Relaxed structures: amorphous As31Se64Te5

A learned potential made each cell by melting and quenching, and DFT then relaxed it at 0 K.

A cell of the glass, with its volume free (As30Se62Te5), relaxed in r2SCAN+rVV10:
97
Lattice="14.2768 0 0 0 14.2768 0 0 0 14.2768" pbc="T T T"
Se 1.25 1.822 0.253
As 3.032 6.904 0.288
Se 14.101 12.077 0.473
Se 12.819 4.315 0.652
Se 5.146 12.716 0.709
As 8.95 2.227 0.856
As 2.771 10.448 0.889
Se 10.283 12.586 0.908
Se 9.37 4.647 1.193
Se 13.353 6.588 1.189
As 11.108 7.34 1.311
Se 4.684 1.95 1.794
As 7.025 11.569 1.755
Se 4.763 7.354 1.9
Se 0.979 9.096 1.915
As 0.298 13.32 2.495
As 0.949 2.394 2.593
Se 1.736 4.686 2.65
Se 11.336 9.253 2.703
Se 5.412 4.002 2.838
As 3.938 9.365 2.889
Se 7.973 7.386 3.05
Te 7.691 14.251 3.066
Se 11.565 0.724 3.246
Se 3.006 1.214 3.289
As 10.093 13.098 3.301
As 8.727 5.101 3.462
Se 2.258 12.196 3.469
Se 6.098 10.364 3.562
Se 13.204 11.846 3.832
As 0.831 10.306 4.069
As 3.491 4.145 4.257
Se 10.783 6.094 4.45
As 9.786 8.301 4.364
Se 8.08 1.862 4.781
Se 4.096 6.338 5.021
Se 12.254 3.38 5.21
As 11.976 1.028 5.632
Se 0.072 0.456 5.707
As 5.893 1.289 5.677
Se 14.052 7.261 5.874
Te 4.505 12.303 6.311
Se 0.789 5.263 6.565
Te 12.723 10.572 6.986
Se 9.97 10.766 6.964
Se 8.973 4.211 7.067
As 3.065 5.971 7.146
Se 6.537 13.678 7.075
Se 5.889 3.274 7.15
As 11.395 4.526 7.171
As 6.958 9.96 7.289
Se 1.329 10.729 7.254
Se 2.886 14.032 7.255
Se 8.174 7.805 7.523
Se 9.238 0.578 7.576
Se 3.659 3.629 7.841
Se 0.247 1.385 7.862
Se 4.868 8.857 7.892
As 13.275 8.164 8.018
As 6.11 6.833 8.34
Se 1.104 8.978 8.841
As 9.123 2.631 8.909
Se 11.54 2.867 8.96
As 2.159 12.84 9.215
Se 14.173 13.797 9.226
As 9.688 11.362 9.257
Se 7.292 11.066 9.409
Se 10.248 13.715 9.419
Se 10.017 5.821 9.971
Te 2.592 5.614 10.247
As 8.804 7.903 10.543
As 13.364 5.008 10.561
Se 6.555 7.106 10.725
Se 3.127 0.208 10.859
Se 5.276 3.159 10.986
Se 12.347 10.88 11.026
Se 7.116 0.322 11.054
Se 0.354 11.307 11.497
Se 0.645 6.634 11.568
Se 14.047 2.95 11.65
Se 12.093 8.645 11.704
Se 11.382 5.491 11.893
As 3.39 3.998 12.21
As 5.662 1.429 12.616
Se 7.994 13.034 12.559
Se 2.817 13.055 12.69
As 0.42 13.367 12.803
As 5.989 11.717 12.899
Se 8.816 7.365 12.954
Se 10.125 1.798 13.082
Se 3.231 8.993 13.329
Se 4.702 5.609 13.422
Se 10.536 8.886 13.539
As 0.601 3.966 13.661
Se 6.962 3.01 14.018
Te 11.737 0.063 14.063
Se 7.107 10.009 14.183

A cell of the glass, with its volume free (As32Se66Te5), relaxed in r2SCAN+rVV10:
103
Lattice="14.5086 0 0 0 14.5086 0 0 0 14.5086" pbc="T T T"
As 13.89 13.903 0.25
Se 10.037 0.031 0.334
Se 3.37 4.29 0.386
Se 4.345 2.203 0.841
Se 1.064 1.023 0.864
Se 12.046 5.524 0.925
Se 7.228 9.894 0.95
Se 3.346 10.218 0.93
Se 6.519 6.342 1.006
As 14.066 4.255 1.176
As 6.564 3.038 1.446
As 3.296 12.547 1.48
Se 12.035 11.026 1.761
Se 0.907 6.162 1.932
As 4.595 7.356 2.193
As 7.878 7.98 2.213
As 9.159 1.001 2.31
Se 9.733 3.203 2.276
Se 6.792 0.805 2.464
As 2.482 4.46 2.604
As 13.142 9.177 2.856
Se 2.418 9.56 2.997
Se 5.15 12.491 3.024
As 0.667 1.332 3.224
Se 13.496 3.139 3.246
As 0.471 12.154 3.421
Se 6.042 8.544 3.722
Se 4.129 5.647 3.846
Se 13.537 14.156 3.78
Se 11.357 7.92 3.868
Se 9.93 13.79 3.892
Se 9.783 9.596 4.482
Se 13.62 10.606 4.741
As 3.884 11.315 4.72
Se 7.974 13.153 4.955
Se 7.587 3.212 5.119
Se 11.102 4.263 5.108
Se 2.04 12.891 5.091
Se 4.031 2.19 5.357
Se 0.152 5.595 5.393
Se 7.822 6.413 5.527
Te 1.899 8.958 6.255
Se 0.653 1.905 6.515
As 2.423 3.484 6.471
As 9.082 4.561 6.467
Te 8.728 8.573 6.56
As 12.647 5.231 6.722
Se 4.405 8.55 6.668
Se 10.215 0.941 6.756
Se 5.25 12.278 6.783
As 5.952 2.752 6.88
Se 12.602 12.573 6.968
As 8.191 14.195 7.186
Se 0.914 6.871 7.296
Se 5.326 4.95 7.628
Te 11.998 10.272 8.017
Te 13.709 3.221 8.126
Se 8.877 12.074 8.074
As 4.526 10.469 8.204
As 0.714 11.88 8.438
Se 13.619 13.704 8.742
As 2.899 14.306 8.768
Se 3.731 3.788 9.018
Te 10.328 1.616 9.211
Se 6.592 9.774 9.282
Se 3.601 7.442 9.512
Se 5.124 0.019 9.646
Se 8.081 2.746 9.613
Se 11.034 4.895 9.603
As 8.608 5.168 9.61
Se 14.01 10.151 9.624
As 10.15 12.782 10.014
Se 1.744 1.537 10.06
Se 2.347 12.406 10.133
As 11.851 7.137 10.168
Se 14.14 6.398 10.468
As 5.589 8.132 10.729
Se 5.081 3.521 11.005
Se 10.153 10.558 10.998
Se 8.527 13.957 11.349
Se 3.032 6.362 11.554
As 4.948 1.229 11.708
Se 8.115 5.785 11.846
Se 2.584 1.047 12.163
Se 4.486 9.674 12.23
As 7.252 12.089 12.215
Se 13.945 5.024 12.343
Se 11.2 7.403 12.434
Se 0.881 9.209 12.424
Se 10.679 3.074 12.477
Se 12.826 0.473 12.874
As 2.925 8.124 13.197
As 9.318 11.143 13.187
Se 0.853 12.615 13.357
Se 8.273 9.015 13.528
Se 7.302 2.764 13.678
As 9.049 4.413 13.663
As 13.211 6.871 13.726
Se 4.331 13.317 13.939
Se 12.413 10.366 14.046
Se 6.674 13.286 14.229
As 11.538 1.892 14.384
As 0.34 10.468 14.389

A cell of the glass, with its volume free (As30Se62Te5), relaxed in r2SCAN+rVV10:
97
Lattice="14.2966 0 0 0 14.2966 0 0 0 14.2966" pbc="T T T"
Se 0.635 9.711 0.112
Se 5.741 1.88 0.262
As 11.369 1.15 0.372
Se 1.98 2.571 0.501
As 5.992 7.777 0.644
Se 2.17 6.658 0.816
Se 11.342 8.05 0.895
As 2.808 9.001 0.86
Se 7.858 9.269 0.904
Se 1.365 13.14 0.89
As 5.11 13.984 0.991
Se 7.167 5.678 1.088
Se 11.544 13.119 1.082
Se 7.337 13.033 1.173
Se 13.357 1.642 1.65
Se 9.693 2.141 1.803
As 10.826 5.867 1.789
Se 13.025 5.156 2.367
Te 3.506 5.662 2.676
As 4.769 10.922 2.787
As 11.654 9.121 3.052
Se 4.986 0.267 3.347
Se 2.948 9.442 3.257
Se 7.663 5.649 3.372
Se 13.917 8.494 3.673
Se 9.586 12.379 3.694
As 10.497 1.313 3.909
Se 3.698 12.694 4
Se 6.141 4.006 4.208
Se 13.068 13.086 4.268
Se 6.334 9.862 4.39
As 13.031 6.403 4.462
Se 1.333 3.308 4.595
Se 1.793 5.657 4.588
Se 10.772 7.442 4.553
Se 11.285 3.4 4.776
Se 8.28 1.031 4.922
Se 0.529 11.689 5.049
Te 7.431 11.97 5.268
As 11.29 11.856 5.378
Se 7.566 3.06 5.818
As 5.319 6.732 6.196
Se 1.624 2.749 6.842
As 4.017 3.021 6.835
Se 8.704 10.68 7.046
Se 11.087 13.64 6.995
As 10.664 3.023 7.056
Se 7.535 6.365 7.12
Se 4.658 8.733 7.318
As 13.945 11.251 7.253
Se 10.777 5.361 7.645
As 13.169 7.866 7.601
Se 4.05 5.303 7.718
Se 0.866 9.212 7.668
Se 0.162 5.849 7.821
Se 12.702 2.507 8.26
Se 6.269 13.491 8.334
As 9.532 12.537 8.513
Se 1.068 12.761 8.504
As 4.031 14.099 8.662
Se 8.569 1.497 8.845
Se 4.364 2.226 9.11
As 12.651 4.799 9.129
Se 11.202 10.986 9.348
Te 6.792 5.447 9.423
As 10.128 8.798 9.519
Se 12.374 7.923 9.93
Te 4.644 8.163 9.865
Se 14.019 13.382 10.32
Se 3.032 10.096 10.398
As 6.941 0.779 10.463
Te 1.546 2.416 10.564
As 9.99 2.438 10.6
Se 9.029 5.887 10.637
As 2.776 4.767 10.772
As 4.949 11.439 10.946
Se 11.041 0.283 11.131
Se 3.813 13.595 11.054
Se 7.815 12.987 11.397
Se 13.58 2.96 11.714
Se 1.111 6.206 11.666
Se 9.41 9.345 11.739
Se 13.803 11.693 11.929
Se 8.206 2.359 12.185
Se 11.991 5.958 12.517
Se 4.364 4.233 12.556
Se 6.234 7.208 12.616
As 8.674 7.228 12.653
As 9.387 14.109 12.844
As 3.704 2.02 13.189
As 14.056 4.844 13.152
As 1.546 11.645 13.254
Se 4.891 10.987 13.352
Se 10.403 11.962 13.637
As 7.283 11.236 13.794
Se 10.745 4.62 13.982
As 0.448 0.81 14.141

A cell of the glass, with its volume free (As32Se66Te5), relaxed in r2SCAN+rVV10:
103
Lattice="14.6367 0 0 0 14.6367 0 0 0 14.6367" pbc="T T T"
Se 11.903 9.996 0.078
Se 11.301 1.901 0.178
As 2.342 1.188 0.395
Se 2.601 13.43 0.633
Se 6.286 14.107 0.848
As 9.937 0.026 0.874
As 3.309 6.375 0.948
Se 0.068 7.753 1.14
Se 8.774 7.907 1.142
Se 11.86 13.293 1.262
As 10.415 11.369 1.354
Se 4.726 10.887 1.707
Se 5.135 7.704 1.791
As 12.502 8.44 1.876
Se 7.129 1.248 2.121
Se 9.15 5.784 2.086
As 4.452 13.268 2.224
Se 3.509 4.447 2.39
Se 11.783 3.783 2.76
As 13.04 1.728 2.941
Se 9.114 0.389 3.11
Se 0.794 2.296 3.078
As 1.242 4.66 3.236
As 7.031 5.574 3.273
Se 13.18 10.159 3.418
Se 10.885 10.565 3.617
Se 4.275 1.179 3.932
Se 1.329 13.472 3.902
As 5.218 10.445 4.04
As 7.521 9.343 4.279
Se 6.578 12.425 4.344
Se 7.847 3.584 4.399
Se 3.355 7.679 4.701
Se 11.938 4.68 4.924
As 1.704 9.419 5.022
Se 12.483 1.034 5.126
Se 7.328 7.079 5.152
As 2.32 0.617 5.284
Te 5.702 2.772 5.575
Se 1.831 4.346 5.553
Se 0.1 7.728 5.662
Se 0.09 12.822 5.778
As 10.956 2.76 6.028
As 2.091 6.544 6.45
Se 7.602 9.927 6.65
Se 3.555 13.584 6.617
As 6.181 11.969 6.694
As 9.65 12.546 6.894
Se 5.054 5.322 6.994
Se 13.988 3.945 7.209
Se 2.647 10.123 7.171
Se 10.535 6.75 7.484
As 1.733 12.336 7.54
Se 7.653 13.746 7.479
Se 10.998 14.301 7.811
Se 4.119 1.865 7.958
Se 11.869 3.251 8.167
Se 5.3 7.488 8.247
Se 8.153 4.282 8.321
Se 9.983 10.799 8.589
Se 11.915 8.184 8.734
As 12.776 12.939 8.771
As 4.394 4.061 8.947
Se 0.785 3.749 9.067
Te 1.848 1.45 9.169
As 8.842 6.433 9.203
Se 5.803 11.341 9.845
Se 13.52 0.214 9.983
Se 6.621 3.767 9.984
Se 13.126 6.815 10.22
Se 2.011 7.565 10.164
As 7.065 9.356 10.234
As 4.317 6.736 10.281
Se 0.303 10.521 10.508
Te 9.673 1.222 10.551
Te 11.245 11.784 10.574
As 2.619 9.877 10.655
As 7.409 12.956 10.755
Se 5.762 0.067 10.904
Se 9.934 5.301 11.061
Se 2.554 13.077 11.1
As 11.258 7.176 11.748
Se 5.422 8.347 11.694
As 11.943 0.596 11.82
Se 12.689 2.881 11.876
Se 8.494 10.133 12.133
As 0.464 12.325 12.12
As 0.336 2.501 12.623
Se 8.335 1.711 12.72
Te 1.246 5.838 12.663
As 4.28 13.873 12.677
Se 7.368 11.989 12.999
Se 3.733 1.541 13.054
Se 2.985 9.84 13.097
As 14.081 7.661 13.446
Se 4.381 5.528 13.561
Se 12.205 6.147 13.729
Se 0.985 10.771 13.905
Se 9.501 3.252 14.006
Se 0.131 0.603 14.096
Se 6.645 5.294 14.25
Se 0.508 4.083 14.433
As 6.729 7.663 14.537

A cell of the glass, with its volume free (As30Se62Te5), relaxed in r2SCAN+rVV10:
97
Lattice="14.1783 0 0 0 14.1783 0 0 0 14.1783" pbc="T T T"
Se 8.841 0.581 0.166
Se 1.015 8.712 0.171
Se 13.103 3.728 0.336
As 6.607 9.983 0.305
Se 8.774 11.027 0.463
Se 7.59 7.752 0.565
Se 1.479 12.552 0.984
As 4.178 0.868 1.091
Se 6.086 3.994 1.189
Se 2.123 5.688 1.224
Se 12.159 10.166 1.176
As 8.337 13.016 1.786
Se 2.16 3.411 1.892
As 3.513 9.91 2.162
Se 10.071 4.997 2.339
As 14.033 9.123 2.272
Te 4.103 6.637 2.566
Se 5.882 10.264 2.558
As 11.141 1.05 2.688
Se 13.356 6.832 2.664
Se 13.517 0.74 2.927
Se 2.823 12.112 2.934
Se 10.535 12.921 2.905
Se 5.63 0.733 3.044
As 7.055 2.668 2.999
As 10.974 7.148 3.098
Se 3.02 8.44 4.012
As 2.077 3.788 4.264
Te 7.121 7.059 4.297
Se 2.114 1.395 4.642
Se 5.896 3.983 4.666
Se 8.47 9.223 4.697
Se 13.894 4.041 4.775
Se 10.763 1.957 4.979
As 13.912 1.628 5.149
Te 0.086 12.063 5.136
Se 10.92 6.027 5.233
Se 11.754 9.703 5.54
Se 8.774 0.909 5.553
Se 6.839 12.522 5.631
As 6.509 10.136 5.77
As 9.239 12.741 6.09
As 14.043 9.691 6.248
As 7.724 4.054 6.331
Se 12.441 13.174 6.582
Se 7.3 6.409 6.766
As 10.773 7.857 6.805
Se 4.23 1.077 7.186
Se 3.741 11.27 7.505
Se 2.43 4.333 7.742
Se 2.63 6.667 7.687
Se 10.71 3.848 7.95
Se 12.757 7.069 7.927
Se 7.09 9.684 8.096
As 6.429 1.073 8.254
Se 14.088 1.904 8.315
Se 6.522 3.495 8.342
Se 0.047 10.506 8.527
Se 9.264 12.942 8.523
Te 2.954 13.507 8.471
As 11.596 1.679 8.622
As 5.819 11.667 8.7
As 0.191 4.233 8.753
As 10.58 10.941 8.772
As 12.684 12.276 8.838
Se 4.476 6.95 9.205
Se 8.635 6.402 9.531
As 11.916 7.656 10.124
As 10.024 4.302 10.218
Se 5.848 0.844 10.57
Se 11.289 2.004 10.935
As 2.859 2.93 10.91
Se 5.09 10.967 10.945
Se 8.188 1.35 11.009
As 5.766 8.702 10.973
Se 0.81 4.211 11.106
Se 12.012 5.422 11.073
As 3.098 6.524 11.238
Se 13.907 8.472 11.228
Se 10.386 10.729 11.167
Se 7.226 5.854 11.309
Se 1.911 11.991 11.664
As 0.035 1.101 11.916
Se 10.737 12.882 12.007
Se 4.158 4.575 12.137
As 8.412 13.497 12.336
Se 8.323 7.645 12.542
Se 14.074 12.844 12.482
Se 2.287 1.431 12.734
Se 4.36 7.983 12.751
As 13.528 7.309 13.32
As 3.202 11.682 13.712
Se 5.057 13.264 13.848
Se 5.621 2.241 13.913
Se 12.934 1.455 13.957
Te 10.835 4.851 14.091
Se 11.41 8.296 14.175

A cell of the glass, with its volume free (As32Se66Te5), relaxed in r2SCAN+rVV10:
103
Lattice="14.6132 0 0 0 14.6132 0 0 0 14.6132" pbc="T T T"
Se 2.741 14.354 0.145
Se 7.143 5.533 0.176
As 9.617 8.502 0.152
As 8.738 11.732 0.247
Se 0.768 6.715 0.36
Se 10.754 14.569 0.449
As 1.669 1.865 0.498
Se 11.292 10.292 0.496
Se 6.601 12.92 0.623
As 13.724 3.566 0.896
As 13.227 7.967 0.917
As 1.952 8.761 0.923
Se 11.769 5.061 1.077
Se 14.512 10.035 1.073
As 5.416 1.837 1.396
Se 3.361 3.069 1.711
Se 3.361 11.625 1.657
As 14.018 0.091 1.943
As 3.272 13.93 2.465
Se 8.705 10.849 2.57
Se 6.643 3.487 2.666
As 10.216 13.965 2.697
Se 13.167 2.174 2.803
As 6.766 12.243 2.919
As 3.058 6.263 3.05
Se 4.948 10.551 3.019
Se 0.907 5.081 3.234
Se 12.504 13.273 3.201
Se 9.726 1.63 3.346
Se 12.89 7.857 3.268
Se 2.241 8.477 3.311
As 12.024 5.594 3.421
Se 1.176 14.431 3.6
Se 9.653 5.972 3.77
Se 6.21 2.145 4.578
Se 6.555 8.085 4.951
As 8.241 0.897 5.065
Se 3.789 5.998 5.315
Se 0.784 4.401 5.504
Te 1.918 11.759 5.621
Te 4.525 12.701 5.62
Se 10.173 9.116 5.664
As 7.893 9.967 5.651
Se 13.609 10.304 5.786
Se 9.972 6.81 5.951
Se 10.859 13.118 6.08
Se 1.691 6.368 6.369
As 13.35 12.686 6.395
Se 9.442 2.393 6.639
Se 13.852 0.987 6.957
As 5.341 8.308 7.046
Se 4.64 0.233 7.055
Se 7.936 4.011 7.305
Se 1.573 0.548 7.394
Se 2.15 10.283 7.695
Se 3.819 3.422 7.816
Se 7.164 9.662 7.935
As 14.371 9.98 8.076
Te 9.607 12.918 8.217
Se 5.937 6.336 8.362
Se 0.312 3.867 8.672
Se 13.579 12.2 8.722
As 13.103 2.305 8.811
As 5.999 14.249 9.032
As 2.107 2.252 9.086
Se 6.81 2.893 9.118
As 3.769 5.498 9.12
Se 10.121 0.59 9.344
Se 11.263 7.785 9.314
Se 5.081 12.11 9.665
Se 3.483 8.361 10.044
Se 11.982 5.786 10.268
Se 4.678 0.784 10.628
Se 13.932 0.905 10.616
Se 0.921 6.463 10.709
Se 8.368 2.82 10.786
As 9.71 8.703 11.012
As 5.496 9.346 11.031
Se 4.596 4.398 11.173
Se 0.41 9.982 11.155
Se 1.921 13.328 11.302
Se 10.773 10.84 11.363
As 4.304 13.078 11.727
Te 10.742 14.404 11.686
Se 13.494 6.41 11.943
Se 6.611 7.357 11.931
As 1.987 8.273 11.922
As 14.317 2.889 12.003
Se 8.329 14.128 12.528
Se 1.961 2.486 12.806
Se 10.435 7.305 12.849
As 1.147 11.612 12.784
As 12.512 10.253 12.913
Se 4.479 10.402 12.857
As 7.348 3.801 13
Se 13.475 12.478 13.065
Te 3.546 5.556 13.171
Se 5.785 2.044 13.594
Se 12.896 2.097 13.777
Se 7.818 9.786 13.783
Se 9.407 2.985 13.896
As 5.518 7.121 14.008
As 8.502 0.842 14.582
